Relaxed point defects in AcSr3Al8 (Pmma)

Each is one defect in a periodic cell, named by the atoms that it adds and removes. Nearby atoms may have rearranged, and its site needn't be the most stable one. Unless it was free, the lattice is the bulk crystal's, which may come from another functional.

One interstitial N atom (Ac4Al32NSr12, net moment 1.5 μB), relaxed in r2SCAN with the lattice free:
49
Lattice="-0.0329 15.759 8.0911 4.8182 -15.759 -0.02 -0.0001 31.518 0.0001" pbc="T T T"
Al 1.195 -2.521 0.701
Al 1.204 5.355 0.716
Al 1.211 10.383 0.702
Al 1.216 13.257 0.699
Al 1.262 18.198 0.683
Al 1.211 21.095 0.695
Al 1.206 26.131 0.705
Al 1.026 2.509 0.845
Ac 3.607 0.075 1.532
Sr 3.609 -7.897 1.611
Sr 3.611 7.868 1.606
Ac 3.544 15.724 1.626
Sr 3.616 3.922 2.332
Sr 3.621 -3.981 2.389
Sr 3.61 11.77 2.411
Sr 3.58 19.721 2.448
Al 1.204 6.451 3.314
Al 1.195 9.3 3.316
Al 1.191 22.169 3.322
Al 1.198 25.044 3.316
Al 1.205 30.062 3.299
Al 1.19 14.306 3.354
Al 1.192 17.207 3.359
Al 1.164 32.925 3.368
Al 3.605 -1.453 4.702
Al 3.602 1.448 4.696
Al 3.603 6.41 4.733
Al 3.597 9.285 4.739
Al 3.63 17.166 4.687
Al 3.591 22.21 4.742
Al 3.599 25.059 4.74
Al 3.59 14.303 4.757
Sr 1.184 27.529 5.645
Sr 1.214 35.48 5.608
Sr 1.174 11.778 5.667
Sr 1.178 19.681 5.723
Sr 1.184 23.627 6.45
Ac 1.251 31.483 6.43
Sr 1.185 39.38 6.445
Ac 1.187 15.834 6.523
Al 3.768 18.268 7.211
Al 3.591 21.114 7.34
Al 3.583 5.336 7.361
Al 3.588 10.372 7.351
Al 3.599 13.238 7.355
Al 3.583 26.142 7.353
Al 3.578 29.016 7.356
Al 3.532 33.957 7.372
N 2.381 17.413 8.073
